Relaxed point defects in Zr3N6MgLi4 (P3m1)

Each is one defect in a periodic cell, named by the atoms that it adds and removes. Nearby atoms may have rearranged, and its site needn't be the most stable one. Unless it was free, the lattice is the bulk crystal's, which may come from another functional.

One N vacancy (Li28Mg7N41Zr21), relaxed in r2SCAN:
97
Lattice="6.562 5.6829 0 8.2025 -2.8414 0 3.281 0 -16.391" pbc="T T T"
Zr 8.203 2.841 -16.382
N 8.204 -0.933 -15.393
N 6.553 1.907 -15.396
N 9.836 1.88 -15.396
N 13.135 1.886 -15.393
N 16.421 1.896 -15.396
N 11.471 4.73 -15.393
Mg 11.484 -0.947 -13.594
Mg 8.214 -0.938 -13.43
Mg 6.546 1.902 -13.431
Mg 9.845 1.876 -13.431
Mg 13.126 1.879 -13.429
Mg 8.218 4.746 -13.431
Mg 11.47 4.741 -13.429
N 9.84 -1.895 -12.281
N 4.924 0.945 -12.282
N 8.202 0.948 -12.292
N 11.485 0.95 -12.282
N 14.766 0.948 -12.292
N 9.843 3.787 -12.292
N 13.124 3.789 -12.293
Zr 3.282 0.014 -10.994
Zr 6.562 0 -10.975
Zr 9.855 -0.008 -10.994
Zr 13.111 -0.006 -10.993
Zr 8.203 2.842 -10.972
Zr 11.484 2.841 -10.975
Zr 14.765 2.842 -10.975
N 4.922 -0.949 -9.803
N 8.201 -0.947 -9.802
N 11.484 -0.947 -9.809
N 6.567 1.894 -9.803
N 9.841 1.899 -9.803
N 13.125 1.896 -9.803
N 8.2 4.732 -9.803
Li 9.843 -1.896 -8.881
Li 4.925 0.947 -8.881
Li 8.211 0.945 -8.883
Li 11.481 0.947 -8.88
Li 6.556 3.785 -8.882
Li 9.842 3.796 -8.883
Li 13.122 3.788 -8.878
Li 4.919 -0.948 -7.602
Li 8.202 -0.947 -7.61
Li 11.486 -0.949 -7.602
Li 6.566 1.895 -7.605
Li 9.843 1.901 -7.603
Li 13.122 1.893 -7.603
Li 8.202 4.731 -7.604
N 9.843 -1.894 -6.781
N 4.922 0.948 -6.779
N 8.203 0.947 -6.779
N 11.484 0.946 -6.779
N 6.561 3.788 -6.777
N 9.843 3.789 -6.776
N 13.124 3.789 -6.779
Zr 3.281 0 -5.531
Zr 6.565 -0.001 -5.541
Zr 9.841 -0.001 -5.542
Zr 4.922 2.841 -5.532
Zr 8.202 2.842 -5.53
Zr 11.484 2.841 -5.53
Zr 14.764 2.844 -5.541
N 4.924 -0.948 -4.353
N 8.203 -0.947 -4.358
N 3.282 1.89 -4.352
N 6.565 1.897 -4.351
N 9.841 1.893 -4.353
N 13.12 1.895 -4.352
N 8.202 4.738 -4.353
Li 6.577 -1.884 -3.419
Li 9.827 -1.886 -3.419
Li 4.954 0.935 -3.434
Li 8.204 0.929 -3.419
Li 11.457 0.924 -3.434
Li 6.556 3.823 -3.433
Li 9.843 3.789 -3.437
Li 4.888 -0.966 -2.157
Li 3.321 1.858 -2.16
Li 6.574 1.947 -2.16
Li 9.844 1.933 -2.157
Li 13.072 1.879 -2.16
Li 8.236 4.716 -2.157
Li 8.203 -0.947 -2.108
N 6.576 -1.885 -1.305
N 4.962 0.942 -1.345
N 8.204 0.93 -1.305
N 11.459 0.914 -1.345
N 1.626 0.955 -1.305
N 6.546 3.826 -1.345
N 9.843 3.789 -1.333
Zr 6.462 0.067 -0.158
Zr 9.952 0.053 -0.158
Zr 6.554 5.562 -0.158
Zr 3.228 -0.014 -0.015
Zr 8.241 2.803 -0.015
Zr 11.498 2.894 -0.015
